Relaxed structures: Zn0.4375Cd0.5625Se/CdS0.875Te0.125 on Zn0.4375Cd0.5625Se(001)

Each layer is strained to the substrate's lattice, and an alloy is one quasirandom cell.

Bulk CdS0.875Te0.125, strained in its (001) plane (CdS0.875Te0.125), relaxed in r2SCAN+rVV10:
{"group": "C2", "cell": {"a": 11.822, "b": 11.822, "c": 11.976, "beta": 90.0}, "sites": [["Cd", "2a", 0, 0.001, 0], ["Cd", "2a", 0, 0.4811, 0], ["Cd", "2b", 0, 0.0014, 0.5], ["Cd", "2b", 0, 0.5002, 0.5], ["Cd", "4c", 0.0006, 0.2492, 0.7468], ["Cd", "4c", 0.0091, 0.7583, 0.7374], ["Cd", "4c", 0.2413, 0.992, 0.7343], ["Cd", "4c", 0.2418, 0.2587, 0.0126], ["Cd", "4c", 0.2495, 0.2492, 0.5034], ["Cd", "4c", 0.2496, 0.0006, 0.2504], ["S", "4c", 0.1215, 0.1261, 0.6212], ["S", "4c", 0.1217, 0.1244, 0.1289], ["S", "4c", 0.1239, 0.8789, 0.8715], ["S", "4c", 0.124, 0.3714, 0.3796], ["S", "4c", 0.1258, 0.8784, 0.3785], ["S", "4c", 0.1269, 0.3711, 0.87], ["S", "4c", 0.1286, 0.624, 0.6207], ["Te", "4c", 0.128, 0.6261, 0.1286]]}

A superlattice of the two layers (38 Cd, 21 S, 24 Se, 3 Te and 10 Zn atoms), relaxed in r2SCAN:
96
Lattice="8.3594 0 0 0 8.3594 0 0 0 35.6587" pbc="T T T"
Cd 4.1 0.008 0.696
Zn 0.041 4.175 0.686
Cd 4.146 4.163 0.677
Zn 0.058 8.355 0.706
Se 6.364 8.352 2.038
Se 6.385 4.188 2.077
Se 1.974 0.08 2.219
Se 1.976 4.075 2.203
Zn 2.019 2.072 3.638
Cd 6.314 2.07 3.647
Cd 2.041 6.256 3.69
Cd 6.334 6.291 3.66
Se 4.051 2.089 5.021
Se 0.112 1.98 5.178
Se 4.195 6.263 5.188
Se 8.357 6.388 5.337
Zn 0.047 0.055 6.71
Cd 4.134 0.052 6.71
Cd 0.033 4.135 6.683
Cd 4.121 4.12 6.708
Se 6.39 0.128 8.107
Se 1.967 0.005 8.242
Se 6.275 4.067 8.215
Se 2.059 4.181 8.346
Zn 2.028 2.067 9.615
Zn 6.344 2.068 9.6
Zn 2.02 6.297 9.625
Cd 6.35 6.306 9.608
Se 4.189 2.062 10.807
Se 4.072 6.288 10.939
Se 0.002 2.091 11.047
Se 0.122 6.272 11.182
Cd 4.137 4.126 12.432
Zn 0.031 0.048 12.454
Cd 4.164 0.047 12.475
Zn 0.049 4.134 12.47
Se 6.374 4.175 13.841
Se 6.392 0.008 13.863
Se 1.98 0.137 13.934
Se 1.99 4.049 13.978
Zn 2.043 2.061 15.437
Cd 2.051 6.299 15.372
Cd 6.317 6.261 15.445
Cd 6.311 2.102 15.468
Se 4.05 2.042 16.853
Se 4.156 6.317 16.943
Se 0.13 2.05 16.96
Se 0.033 6.323 17.046
Cd 3.997 4.156 18.418
Cd 0.178 4.165 18.513
Cd 4.163 0.022 18.589
Cd 0.021 0.032 18.684
Te 6.239 4.169 20.042
S 2.12 0.003 20.119
S 6.245 0.012 20.073
S 2.12 4.188 20.128
Cd 2.123 2.093 21.574
Cd 2.104 6.279 21.593
Cd 6.232 1.963 21.696
Cd 6.252 6.398 21.682
S 0.027 2.073 23.021
S 4.146 2.071 23.12
S 0.02 6.289 23.078
S 4.156 6.288 23.117
Cd 0.004 0.033 24.51
Cd 8.354 4.15 24.476
Cd 4.182 4.181 24.556
Cd 4.171 8.358 24.591
S 2.059 0.042 25.974
S 6.296 0.043 25.986
S 2.059 4.135 25.974
S 6.297 4.135 25.98
Cd 1.966 6.278 27.33
Cd 6.396 6.265 27.364
Cd 2.098 2.074 27.492
Cd 6.262 2.092 27.528
S 0.018 6.315 28.944
S 4.162 2.035 28.99
S 0.017 2.053 28.953
Te 4.163 6.303 28.996
Cd 0.125 4.189 30.317
Cd 8.35 0.003 30.483
Cd 4.033 4.022 30.548
Cd 4.194 0.134 30.709
S 2.02 0.023 32.037
S 2.003 4.158 32.039
S 6.341 0.012 32.075
Te 6.336 4.171 32.062
Cd 1.986 2.091 33.517
Cd 2.026 6.271 33.471
Cd 6.364 1.957 33.701
Cd 6.342 6.405 33.698
S 4.129 2.072 34.895
S 4.119 6.28 34.923
S 0.056 2.069 35.182
S 0.081 6.285 35.16
